Relaxed crystal structures

Zn3WO6 (R3), relaxed in HSE06:
{"group": "R3", "cell": {"a": 5.195, "c": 13.96}, "sites": [["W", "3a", 0, 0, 0.16], ["Zn", "3a", 0, 0, 0.371], ["Zn", "3a", 0, 0, 0.6508], ["Zn", "3a", 0, 0, 0.9024], ["O", "9b", 0.2833, -0.0109, 0.2592], ["O", "9b", 0.3176, 0.2977, 0.0976]]}

HgWO4 (I41/amd), relaxed in HSE06:
{"group": "I4_1/amd", "origin": 2, "cell": {"a": 7.103, "c": 7.25}, "sites": [["Hg", "4a", 0, 0.75, 0.125], ["W", "4b", 0, 0.25, 0.375], ["O", "16h", 0, 0.451, 0.2307]]}
